Relaxed structures from a DFT study of Mg on Ga's site in GaAs (F-43m)

They can include metastable forms, forms that only their symmetry keeps from distorting, and reference structures, such as a clean host or a free molecule. Many lattices were held, and may come from another functional. Learned potentials proposed many of the starting structures, and made any amorphous part.

A supercell with the defect (108 As, 107 Ga and 1 Mg atoms, charge -1), relaxed in r2SCAN:
216
Lattice="0 0 -17.0037 17.0042 0 0 0 -17.0043 0" pbc="T T T"
Ga 2.843 -14.161 -16.971
Ga 14.162 -2.843 -16.971
Mg 0.003 -0.002 -17
As 7.084 -15.587 -15.587
As 12.763 -15.588 -15.587
As 9.919 -12.753 -15.586
As 15.588 -12.762 -15.588
As 4.27 -12.733 -15.587
As 1.416 -9.92 -15.588
As 7.089 -9.914 -15.585
As 12.753 -9.919 -15.587
As 4.25 -7.085 -15.588
As 9.913 -7.09 -15.585
As 15.587 -7.083 -15.588
As 7.084 -4.251 -15.587
As 12.733 -4.27 -15.587
As 1.415 -4.241 -15.589
As 4.241 -1.415 -15.589
As 9.92 -1.416 -15.588
As 1.464 -15.537 -15.538
As 15.538 -1.464 -15.539
Ga 2.843 -16.971 -14.161
Ga 0.031 -14.161 -14.16
Ga 5.669 -14.168 -14.167
Ga 11.343 -14.177 -14.177
Ga 2.836 -11.335 -14.168
Ga 8.504 -11.337 -14.17
Ga 14.177 -11.343 -14.177
Ga 0 -8.502 -14.172
Ga 5.666 -8.5 -14.17
Ga 11.337 -8.504 -14.17
Ga 2.827 -5.661 -14.178
Ga 8.5 -5.667 -14.17
Ga 14.168 -5.668 -14.168
Ga 5.661 -2.827 -14.177
Ga 11.336 -2.836 -14.167
Ga 16.973 -2.843 -14.161
Ga 8.502 0 -14.171
Ga 14.162 -0.032 -14.16
As 9.919 -15.586 -12.753
As 15.588 -15.589 -12.762
As 7.087 -12.751 -12.752
As 12.754 -12.754 -12.755
As 4.252 -9.916 -12.752
As 9.919 -9.919 -12.753
As 15.586 -9.919 -12.753
As 1.417 -7.084 -12.754
As 7.084 -7.084 -12.753
As 12.751 -7.087 -12.752
As 9.917 -4.252 -12.752
As 4.249 -4.249 -12.756
As 1.416 -1.415 -12.763
As 7.084 -1.417 -12.754
As 4.271 -15.586 -12.734
As 1.417 -12.733 -12.734
As 15.587 -4.27 -12.734
As 12.733 -1.417 -12.733
Ga 5.679 -17.002 -11.326
Ga 2.837 -14.168 -11.335
Ga 8.504 -14.17 -11.337
Ga 14.177 -14.177 -11.343
Ga 0.001 -11.326 -11.326
Ga 5.668 -11.335 -11.336
Ga 11.338 -11.339 -11.339
Ga 2.834 -8.5 -11.338
Ga 8.502 -8.502 -11.337
Ga 14.169 -8.504 -11.337
Ga 5.665 -5.665 -11.339
Ga 11.336 -5.668 -11.336
Ga 17.002 -5.679 -11.326
Ga 2.827 -2.827 -11.344
Ga 8.5 -2.835 -11.337
Ga 14.168 -2.836 -11.335
Ga 0 -0.001 -11.345
Ga 11.326 -0.002 -11.325
As 1.416 -15.587 -9.921
As 7.09 -15.585 -9.914
As 12.753 -15.587 -9.92
As 4.253 -12.751 -9.917
As 9.92 -12.752 -9.92
As 15.586 -12.753 -9.92
As 1.419 -9.914 -9.915
As 7.085 -9.918 -9.919
As 12.752 -9.92 -9.92
As 4.251 -7.084 -9.92
As 9.918 -7.085 -9.919
As 15.584 -7.09 -9.914
As 1.417 -4.251 -9.92
As 7.084 -4.252 -9.92
As 12.751 -4.252 -9.917
As 4.251 -1.417 -9.92
As 9.914 -1.419 -9.914
As 15.587 -1.417 -9.92
Ga 0 -14.171 -8.502
Ga 5.667 -14.17 -8.5
Ga 11.337 -14.17 -8.504
Ga 2.834 -11.337 -8.5
Ga 8.502 -11.337 -8.502
Ga 14.17 -11.338 -8.503
Ga 0 -8.502 -8.502
Ga 5.667 -8.502 -8.502
Ga 11.337 -8.502 -8.502
Ga 2.834 -5.667 -8.504
Ga 8.502 -5.668 -8.502
Ga 14.169 -5.667 -8.5
Ga 0 -2.834 -8.502
Ga 5.667 -2.834 -8.504
Ga 11.337 -2.835 -8.5
Ga 2.833 0 -8.502
Ga 8.502 0 -8.502
Ga 14.171 0 -8.502
As 4.251 -15.586 -7.085
As 9.914 -15.585 -7.09
As 15.588 -15.588 -7.084
As 1.417 -12.753 -7.085
As 7.084 -12.752 -7.084
As 12.752 -12.752 -7.087
As 4.251 -9.92 -7.085
As 9.919 -9.919 -7.085
As 15.585 -9.915 -7.09
As 1.419 -7.09 -7.091
As 7.085 -7.086 -7.086
As 12.752 -7.085 -7.084
As 4.252 -4.253 -7.088
As 9.92 -4.252 -7.084
As 15.586 -4.251 -7.085
As 1.416 -1.416 -7.084
As 7.09 -1.419 -7.09
As 12.753 -1.418 -7.085
Ga 11.327 -17.002 -5.677
Ga 2.827 -14.177 -5.661
Ga 8.501 -14.17 -5.667
Ga 14.168 -14.169 -5.668
Ga 5.665 -11.339 -5.665
Ga 11.336 -11.337 -5.668
Ga 17.002 -11.327 -5.677
Ga 2.834 -8.504 -5.667
Ga 8.502 -8.503 -5.667
Ga 14.17 -8.501 -5.667
Ga 0.002 -5.678 -5.678
Ga 5.668 -5.669 -5.668
Ga 11.339 -5.666 -5.665
Ga 2.837 -2.836 -5.669
Ga 8.504 -2.834 -5.667
Ga 14.177 -2.827 -5.661
Ga 0.001 0 -5.658
Ga 5.678 -0.002 -5.678
As 7.085 -15.587 -4.251
As 12.736 -15.587 -4.268
As 9.918 -12.752 -4.252
As 15.587 -12.737 -4.268
As 1.417 -9.92 -4.251
As 7.084 -9.92 -4.252
As 12.752 -9.918 -4.252
As 4.252 -7.087 -4.253
As 9.92 -7.085 -4.252
As 15.586 -7.085 -4.251
As 1.417 -4.269 -4.271
As 7.087 -4.252 -4.253
As 4.27 -1.417 -4.27
As 9.919 -1.418 -4.251
As 1.416 -15.588 -4.241
As 4.249 -12.755 -4.249
As 12.755 -4.249 -4.25
As 15.588 -1.416 -4.242
Ga 14.164 -16.973 -2.84
Ga 5.661 -14.177 -2.827
Ga 11.337 -14.169 -2.835
Ga 16.973 -14.164 -2.84
Ga 2.827 -11.344 -2.827
Ga 8.501 -11.338 -2.835
Ga 14.169 -11.337 -2.836
Ga 0 -8.502 -2.834
Ga 5.667 -8.504 -2.835
Ga 11.338 -8.501 -2.835
Ga 2.836 -5.669 -2.837
Ga 8.504 -5.667 -2.835
Ga 14.177 -5.661 -2.828
Ga 0.031 -2.843 -2.843
Ga 5.669 -2.836 -2.836
Ga 11.344 -2.827 -2.827
Ga 2.843 -0.032 -2.842
Ga 8.503 0 -2.833
As 15.542 -15.542 -1.462
As 1.463 -1.464 -1.466
As 4.241 -15.588 -1.416
As 9.921 -15.588 -1.416
As 1.416 -12.763 -1.416
As 7.085 -12.753 -1.418
As 12.736 -12.736 -1.417
As 4.25 -9.92 -1.419
As 9.914 -9.914 -1.42
As 15.588 -9.921 -1.417
As 1.416 -7.083 -1.418
As 7.09 -7.09 -1.42
As 12.753 -7.084 -1.418
As 4.27 -4.27 -1.418
As 9.919 -4.251 -1.418
As 15.588 -4.241 -1.416
As 7.083 -1.416 -1.417
As 12.763 -1.416 -1.416
Ga 8.503 -14.171 0
Ga 14.163 -14.163 -0.031
Ga 0 -11.347 0
Ga 5.678 -11.326 0.001
Ga 11.327 -11.326 -0.002
Ga 2.832 -8.502 -0.001
Ga 8.502 -8.502 -0.001
Ga 14.171 -8.502 -0.001
Ga -0.001 -5.658 -0.001
Ga 5.678 -5.678 -0.003
Ga 11.326 -5.679 0.001
Ga 2.842 -2.842 -0.033
Ga 8.502 -2.833 0
Ga 5.658 0 0
Ga 11.347 0 0.001
